Relaxed surfaces of BaSr2S3Sc6Sb6Zr6 (Pmmn)

Miller indices refer to the conventional cell with roughly a = 4.2 Å, b = 12.8 Å, c = 21.7 Å. A slab's termination, or an adsorbate's site, needn't be the most stable one. Unless it was free, the lattice is the bulk crystal's, which may come from another functional.

A (001) slab with Ba2S6Sr4 beyond the crystal's formula (4 Ba, 12 S, 12 Sb, 12 Sc, 8 Sr and 12 Zr atoms), relaxed in r2SCAN:
60
Lattice="4.2572 0 0 0 12.7874 0 0 0 40.9143" pbc="T T F"
S 1.064 3.197 7.941
Ba 3.193 9.591 7.99
Sr 3.193 1.11 8.145
Sr 3.193 5.284 8.145
S 1.064 7.343 8.056
S 1.064 11.838 8.056
Ba 1.064 3.197 11.078
Sr 1.064 7.491 11.064
Sr 1.064 11.691 11.064
S 3.193 0.945 11.209
S 3.193 5.449 11.209
S 3.193 9.591 11.202
Sc 3.193 1.069 13.883
Sc 3.193 5.325 13.883
Sc 3.193 9.591 13.871
Sb 1.064 3.197 14.422
Sb 1.064 7.461 14.367
Sb 1.064 11.72 14.367
Zr 1.064 1.054 16.548
Zr 1.064 5.34 16.548
Zr 3.193 7.465 16.529
Zr 1.064 9.591 16.531
Zr 3.193 11.716 16.529
Zr 3.193 3.197 16.573
Sb 3.193 1.056 18.738
Sb 3.193 5.338 18.738
Sb 3.193 9.591 18.726
Sc 1.064 3.197 19.249
Sc 1.064 7.466 19.242
Sc 1.064 11.715 19.242
Sc 3.193 1.072 21.673
Sc 3.193 5.322 21.673
Sc 3.193 9.591 21.666
Sb 1.064 3.197 22.188
Sb 1.064 7.45 22.177
Sb 1.064 11.731 22.177
Zr 1.064 9.591 24.341
Zr 1.064 1.071 24.385
Zr 3.193 3.197 24.383
Zr 1.064 5.323 24.385
Zr 3.193 7.448 24.366
Zr 3.193 11.733 24.366
Sb 3.193 1.068 26.548
Sb 3.193 5.326 26.548
Sb 3.193 9.591 26.493
Sc 1.064 3.197 27.044
Sc 1.064 7.463 27.031
Sc 1.064 11.718 27.031
S 1.064 3.197 29.713
S 1.064 7.339 29.705
S 1.064 11.842 29.705
Ba 3.193 9.591 29.836
Sr 3.193 1.097 29.851
Sr 3.193 5.297 29.851
Sr 1.064 7.503 32.769
Sr 1.064 11.678 32.769
S 3.193 0.949 32.858
Ba 1.064 3.197 32.925
S 3.193 5.444 32.858
S 3.193 9.591 32.973

A (001) slab with Ba2S12Sr8 beyond the crystal's formula (6 Ba, 24 S, 24 Sb, 24 Sc, 16 Sr and 24 Zr atoms), relaxed in r2SCAN:
118
Lattice="8.5144 0 0 0 12.7874 0 0 0 40.9143" pbc="T T F"
S 1.065 3.197 7.756
S 5.322 3.197 8
Ba 3.206 9.591 7.98
Ba 7.439 9.591 7.98
S 5.322 7.326 8.103
S 1.065 7.363 8.116
S 1.065 11.818 8.116
S 5.322 11.855 8.103
Sr 3.13 1.174 8.229
Sr 7.515 1.174 8.229
Sr 3.13 5.22 8.229
Sr 7.515 5.22 8.229
Ba 5.322 3.197 11.055
Sr 1.065 7.424 11.072
Sr 5.322 7.481 11.06
Sr 5.322 11.7 11.06
Sr 1.065 11.757 11.072
S 3.217 0.941 11.296
S 7.428 0.941 11.297
S 3.217 5.453 11.296
S 7.428 5.453 11.297
S 3.178 9.591 11.256
S 7.467 9.591 11.257
Sc 3.16 1.075 13.829
Sc 7.484 1.075 13.829
Sc 3.16 5.318 13.829
Sc 7.484 5.318 13.829
Sc 3.197 9.591 13.88
Sc 7.448 9.591 13.88
Sb 1.065 3.197 14.344
Sb 5.322 3.197 14.421
Sb 1.065 7.466 14.388
Sb 5.322 7.456 14.387
Sb 1.065 11.715 14.388
Sb 5.322 11.725 14.387
Zr 1.065 1.068 16.542
Zr 1.065 5.326 16.542
Zr 3.194 7.46 16.543
Zr 7.45 7.459 16.542
Zr 1.065 9.591 16.549
Zr 3.194 11.722 16.543
Zr 7.45 11.722 16.542
Zr 5.322 1.064 16.55
Zr 3.183 3.197 16.553
Zr 7.461 3.197 16.552
Zr 5.322 5.33 16.55
Zr 5.322 9.591 16.551
Sb 3.192 1.064 18.736
Sb 7.451 1.064 18.735
Sb 3.192 5.33 18.736
Sb 7.451 5.33 18.735
Sb 3.193 9.591 18.736
Sb 7.451 9.591 18.737
Sc 1.064 3.197 19.243
Sc 5.322 3.197 19.24
Sc 1.065 7.459 19.243
Sc 5.322 7.459 19.245
Sc 1.065 11.722 19.243
Sc 5.322 11.722 19.245
Sc 3.193 1.065 21.671
Sc 7.45 1.065 21.67
Sc 3.193 5.329 21.671
Sc 7.45 5.329 21.67
Sc 3.193 9.591 21.672
Sc 7.449 9.591 21.674
Sb 1.065 3.197 22.178
Sb 5.32 3.197 22.177
Sb 1.065 7.457 22.179
Sb 5.32 7.457 22.18
Sb 1.065 11.724 22.179
Sb 5.32 11.724 22.18
Zr 1.063 1.066 24.372
Zr 5.321 1.066 24.372
Zr 3.193 3.197 24.365
Zr 7.449 3.197 24.364
Zr 1.063 5.328 24.372
Zr 5.321 5.328 24.372
Zr 3.192 7.461 24.372
Zr 7.45 7.458 24.364
Zr 1.074 9.591 24.362
Zr 5.311 9.591 24.362
Zr 3.192 11.72 24.372
Zr 7.45 11.724 24.364
Sb 3.192 1.072 26.527
Sb 7.45 1.062 26.528
Sb 3.192 5.322 26.527
Sb 7.45 5.331 26.528
Sb 7.45 9.591 26.493
Sb 3.192 9.591 26.57
Sc 1.061 3.197 27.035
Sc 5.324 3.197 27.034
Sc 1.097 7.469 27.086
Sc 5.288 7.469 27.085
Sc 1.097 11.712 27.086
Sc 5.288 11.712 27.085
S 1.04 7.334 29.618
S 5.344 7.334 29.618
S 1.04 11.847 29.618
S 5.344 11.847 29.618
S 1.079 3.197 29.658
S 5.305 3.197 29.658
Sr 3.192 1.031 29.842
Sr 3.192 5.363 29.842
Sr 7.449 1.088 29.854
Sr 7.449 5.306 29.854
Ba 7.449 9.591 29.859
Sr 1.127 7.567 32.686
Sr 5.257 7.567 32.685
Sr 1.127 11.614 32.686
Sr 5.257 11.614 32.685
S 7.449 0.933 32.812
S 3.192 0.969 32.798
S 3.192 5.425 32.798
S 7.449 5.461 32.812
Ba 1.052 3.197 32.934
Ba 5.332 3.197 32.934
S 7.449 9.591 32.914
S 3.192 9.591 33.159

A (001) slab with Ba4S12Sr6 beyond the crystal's formula (8 Ba, 24 S, 24 Sb, 24 Sc, 14 Sr and 24 Zr atoms), relaxed in r2SCAN:
118
Lattice="8.5144 0 0 0 12.7874 0 0 0 40.9143" pbc="T T F"
S 1.065 7.291 7.505
S 5.322 3.185 7.926
S 1.065 3.154 7.97
Sr 3.2 1.071 8.106
Sr 7.445 1.071 8.106
Sr 3.14 5.33 8.119
Sr 7.505 5.33 8.119
S 5.322 7.316 8.128
Ba 3.133 9.485 8.065
Ba 7.511 9.485 8.065
S 1.065 11.822 8.112
S 5.322 11.794 8.075
Ba 5.322 3.191 11.006
Ba 1.065 3.277 11.037
Sr 5.322 11.699 11.047
Sr 5.322 7.483 11.072
Sr 1.065 11.616 11.07
S 3.163 0.958 11.269
S 7.481 0.958 11.27
S 3.24 5.403 11.276
S 7.404 5.403 11.276
S 3.253 9.635 11.276
S 7.391 9.635 11.276
Sc 3.172 5.377 13.814
Sc 7.471 5.377 13.814
Sc 3.17 9.557 13.811
Sc 7.473 9.558 13.811
Sc 3.191 1.048 13.89
Sc 7.452 1.048 13.89
Sb 1.065 7.465 14.348
Sb 1.065 3.204 14.415
Sb 5.322 3.205 14.407
Sb 5.322 7.465 14.387
Sb 1.065 11.702 14.387
Sb 5.322 11.704 14.382
Zr 1.064 1.056 16.546
Zr 5.322 1.056 16.549
Zr 5.322 5.339 16.546
Zr 3.189 7.464 16.544
Zr 7.455 7.464 16.544
Zr 5.322 9.585 16.546
Zr 3.195 11.708 16.542
Zr 7.449 11.708 16.541
Zr 3.195 3.199 16.559
Zr 7.448 3.2 16.559
Zr 1.064 5.343 16.55
Zr 1.065 9.58 16.551
Sb 3.192 1.059 18.735
Sb 7.451 1.059 18.735
Sb 3.194 5.332 18.736
Sb 7.449 5.332 18.737
Sb 3.194 9.589 18.738
Sb 7.449 9.589 18.738
Sc 1.065 3.197 19.24
Sc 5.322 3.195 19.241
Sc 1.065 7.46 19.244
Sc 5.322 7.46 19.241
Sc 1.064 11.716 19.242
Sc 5.322 11.719 19.244
Sc 3.193 1.071 21.672
Sc 7.45 1.069 21.67
Sc 3.193 5.328 21.67
Sc 7.45 5.327 21.673
Sc 3.193 9.59 21.675
Sc 7.45 9.592 21.673
Sb 1.063 3.199 22.176
Sb 5.322 3.199 22.177
Sb 1.063 7.456 22.179
Sb 5.322 7.456 22.178
Sb 1.065 11.728 22.179
Sb 5.32 11.728 22.18
Zr 1.062 1.079 24.373
Zr 5.323 1.079 24.373
Zr 3.193 3.207 24.363
Zr 7.45 3.203 24.368
Zr 1.069 5.323 24.371
Zr 5.317 5.324 24.371
Zr 3.193 7.445 24.364
Zr 7.45 7.449 24.368
Zr 1.062 9.588 24.356
Zr 5.323 9.588 24.356
Zr 3.193 11.732 24.368
Zr 7.45 11.731 24.366
Sb 3.192 1.086 26.528
Sb 7.45 1.084 26.532
Sb 7.45 5.322 26.527
Sb 3.193 9.583 26.499
Sb 7.45 9.582 26.508
Sb 3.193 5.322 26.566
Sc 1.066 11.739 27.025
Sc 5.32 11.739 27.024
Sc 1.087 3.23 27.103
Sc 5.298 3.23 27.103
Sc 1.085 7.41 27.1
Sc 5.301 7.411 27.1
S 1.004 3.153 29.638
S 5.381 3.152 29.638
S 1.018 7.385 29.638
S 5.367 7.385 29.638
S 1.094 11.829 29.645
S 5.291 11.829 29.645
Sr 3.192 1.172 29.845
Sr 7.45 5.304 29.843
Sr 7.449 1.088 29.867
Ba 3.192 9.51 29.877
Ba 7.45 9.597 29.908
S 3.192 0.966 32.803
S 7.449 0.994 32.839
Ba 1.124 3.302 32.849
Ba 5.26 3.302 32.849
S 7.449 5.471 32.786
Sr 1.118 7.457 32.796
Sr 5.267 7.457 32.796
Sr 1.057 11.716 32.808
Sr 5.327 11.716 32.808
S 3.192 9.633 32.944
S 7.449 9.603 32.988
S 3.192 5.496 33.41

A (001) slab (2 Ba, 6 S, 12 Sb, 12 Sc, 4 Sr and 12 Zr atoms), relaxed in r2SCAN:
48
Lattice="4.2572 0 0 0 12.7874 0 0 0 34.6128" pbc="T T F"
Ba 1.064 3.197 7.848
Sr 1.064 7.51 8.041
Sr 1.064 11.671 8.041
S 3.193 0.934 8.069
S 3.193 5.46 8.069
S 3.193 9.591 8.099
Sc 3.193 1.061 10.738
Sc 3.193 5.332 10.738
Sc 3.193 9.591 10.775
Sb 1.064 3.197 11.206
Sb 1.064 7.465 11.25
Sb 1.064 11.716 11.25
Zr 1.064 1.075 13.376
Zr 3.193 3.197 13.372
Zr 1.064 5.319 13.376
Zr 3.193 7.457 13.393
Zr 1.064 9.591 13.401
Zr 3.193 11.724 13.393
Sb 3.193 1.069 15.574
Sb 3.193 5.325 15.574
Sb 3.193 9.591 15.588
Sc 1.064 3.197 16.092
Sc 1.064 7.454 16.103
Sc 1.064 11.727 16.103
Sc 3.193 1.061 18.51
Sc 3.193 5.333 18.51
Sc 3.193 9.591 18.521
Sb 1.064 3.197 19.024
Sb 1.064 7.463 19.039
Sb 1.064 11.718 19.039
Zr 1.064 1.063 21.22
Zr 3.193 3.197 21.212
Zr 1.064 5.33 21.22
Zr 3.193 7.469 21.237
Zr 1.064 9.591 21.241
Zr 3.193 11.713 21.237
Sb 3.193 1.071 23.362
Sb 3.193 5.323 23.362
Sb 3.193 9.591 23.407
Sc 1.064 3.197 23.837
Sc 1.064 7.455 23.875
Sc 1.064 11.726 23.875
S 1.064 3.197 26.514
S 1.064 7.328 26.543
S 1.064 11.853 26.543
Sr 3.193 1.117 26.571
Sr 3.193 5.277 26.571
Ba 3.193 9.591 26.765

A (001) slab with BaS3Sb6Sc6Zr6 beyond the crystal's formula (8 Ba, 24 S, 48 Sb, 48 Sc, 14 Sr and 48 Zr atoms), relaxed in r2SCAN:
190
Lattice="8.5144 0 0 0 12.7874 0 0 0 56.3322" pbc="T T F"
Ba 5.321 3.155 7.78
Ba 1.063 3.353 7.776
Sr 5.32 7.515 7.976
Sr 1.063 11.537 7.991
Sr 5.32 11.721 8.027
S 3.126 0.958 8.125
S 7.515 0.958 8.125
S 3.307 5.356 8.184
S 7.334 5.356 8.184
S 3.299 9.671 8.187
S 7.341 9.671 8.187
Sc 3.18 1.051 10.727
Sc 7.462 1.051 10.727
Sc 3.18 5.373 10.679
Sc 7.462 5.373 10.679
Sc 3.174 9.559 10.693
Sc 7.468 9.559 10.693
Sb 1.064 3.211 11.2
Sb 5.321 3.191 11.206
Sb 1.064 7.467 11.205
Sb 1.064 11.7 11.249
Sb 5.321 7.47 11.252
Sb 5.321 11.717 11.262
Zr 1.064 1.075 13.375
Zr 5.321 1.075 13.392
Zr 3.191 3.2 13.37
Zr 7.451 3.2 13.37
Zr 1.064 5.329 13.385
Zr 5.321 5.321 13.378
Zr 3.187 7.458 13.402
Zr 7.455 7.458 13.402
Zr 1.064 9.58 13.411
Zr 5.321 9.588 13.406
Zr 3.19 11.72 13.399
Zr 7.452 11.72 13.399
Sb 3.189 1.072 15.575
Sb 7.453 1.072 15.575
Sb 3.194 5.321 15.575
Sb 7.448 5.321 15.575
Sb 3.194 9.591 15.591
Sb 7.448 9.591 15.591
Sc 1.064 3.2 16.086
Sc 5.321 3.195 16.089
Sc 1.064 7.451 16.089
Sc 5.321 7.451 16.085
Sc 1.064 11.727 16.087
Sc 5.321 11.732 16.09
Sc 3.193 1.069 18.514
Sc 7.449 1.069 18.514
Sc 3.192 5.324 18.513
Sc 7.45 5.324 18.513
Sc 3.193 9.591 18.522
Sc 7.45 9.591 18.522
Sb 1.064 3.197 19.026
Sb 5.321 3.197 19.027
Sb 1.064 7.454 19.023
Sb 5.321 7.454 19.021
Sb 1.064 11.727 19.022
Sb 5.321 11.727 19.023
Zr 1.064 1.065 21.218
Zr 5.321 1.065 21.219
Zr 3.193 3.197 21.215
Zr 7.45 3.197 21.215
Zr 1.064 5.329 21.218
Zr 5.321 5.329 21.218
Zr 3.192 7.456 21.208
Zr 7.45 7.456 21.208
Zr 1.064 9.591 21.199
Zr 5.321 9.59 21.199
Zr 3.193 11.725 21.209
Zr 7.45 11.725 21.209
Sb 3.192 1.062 23.384
Sb 7.45 1.062 23.384
Sb 3.193 5.332 23.384
Sb 7.45 5.332 23.384
Sb 3.193 9.59 23.357
Sb 7.45 9.59 23.357
Sc 1.064 3.197 23.873
Sc 5.321 3.197 23.873
Sc 1.064 7.459 23.912
Sc 5.321 7.459 23.912
Sc 1.064 11.722 23.912
Sc 5.321 11.722 23.912
S 1.064 3.197 26.468
S 5.321 3.197 26.468
S 1.064 7.335 26.56
S 5.321 7.335 26.56
S 1.064 11.846 26.56
S 5.321 11.846 26.56
Sr 3.193 1.094 26.687
Sr 7.45 1.094 26.687
Sr 3.193 5.299 26.687
Sr 7.45 5.299 26.687
Ba 3.193 9.59 26.712
Ba 7.45 9.59 26.712
Ba 1.064 3.197 29.62
Ba 5.322 3.197 29.62
Sr 1.064 7.488 29.645
Sr 5.322 7.488 29.645
Sr 1.064 11.693 29.645
Sr 5.322 11.693 29.645
S 3.193 0.941 29.772
S 7.45 0.941 29.772
S 3.193 5.453 29.772
S 7.45 5.453 29.772
S 3.193 9.591 29.864
S 7.45 9.591 29.864
Sc 3.193 1.065 32.42
Sc 7.45 1.065 32.421
Sc 3.193 5.328 32.42
Sc 7.45 5.329 32.42
Sc 3.193 9.591 32.459
Sc 7.45 9.591 32.46
Sb 1.065 7.456 32.949
Sb 5.322 7.456 32.949
Sb 1.065 11.725 32.948
Sb 5.322 11.725 32.948
Sb 1.065 3.197 32.975
Sb 5.322 3.197 32.975
Zr 1.065 1.063 35.123
Zr 5.322 1.063 35.123
Zr 3.193 3.197 35.134
Zr 7.45 3.197 35.133
Zr 1.065 5.331 35.124
Zr 5.322 5.331 35.124
Zr 3.193 7.459 35.114
Zr 7.45 7.458 35.114
Zr 1.065 9.591 35.117
Zr 5.322 9.591 35.117
Zr 3.193 11.723 35.114
Zr 7.45 11.722 35.114
Sb 3.193 1.06 37.31
Sb 7.45 1.06 37.309
Sb 3.193 5.333 37.31
Sb 7.45 5.333 37.311
Sb 3.193 9.591 37.306
Sb 7.45 9.59 37.305
Sc 1.065 3.197 37.81
Sc 5.322 3.197 37.81
Sc 1.065 7.463 37.819
Sc 5.322 7.463 37.819
Sc 1.064 11.718 37.818
Sc 5.322 11.718 37.818
Sc 3.193 1.061 40.246
Sc 7.451 1.056 40.243
Sc 3.193 5.337 40.243
Sc 7.451 5.336 40.247
Sc 3.193 9.587 40.246
Sc 7.451 9.593 40.243
Sb 1.063 3.197 40.741
Sb 5.323 3.197 40.741
Sb 1.063 7.466 40.757
Sb 5.324 7.466 40.757
Sb 1.068 11.715 40.757
Sb 5.319 11.715 40.757
Zr 1.067 1.067 42.933
Zr 5.32 1.067 42.933
Zr 3.193 3.207 42.922
Zr 7.451 3.199 42.926
Zr 1.07 5.33 42.93
Zr 5.317 5.33 42.93
Zr 3.193 7.458 42.948
Zr 7.451 11.712 42.94
Zr 7.451 7.466 42.955
Zr 1.066 9.587 42.962
Zr 5.321 9.587 42.962
Zr 3.193 11.712 42.957
Sb 3.193 1.088 45.084
Sb 7.451 1.07 45.07
Sb 3.193 5.32 45.128
Sb 7.451 5.317 45.08
Sb 3.194 9.576 45.132
Sb 7.451 9.596 45.126
Sc 1.083 3.228 45.639
Sc 5.304 3.228 45.639
Sc 1.078 11.736 45.605
Sc 5.309 11.736 45.605
Sc 1.077 7.414 45.653
Sc 5.31 7.414 45.653
S 0.958 3.117 48.145
S 5.43 3.117 48.145
S 0.95 7.431 48.148
S 5.438 7.431 48.148
S 1.131 11.829 48.207
S 5.256 11.829 48.207
Sr 7.451 1.066 48.306
Sr 3.194 1.251 48.341
Sr 7.451 5.273 48.356
Ba 3.194 9.435 48.557
Ba 7.451 9.633 48.552
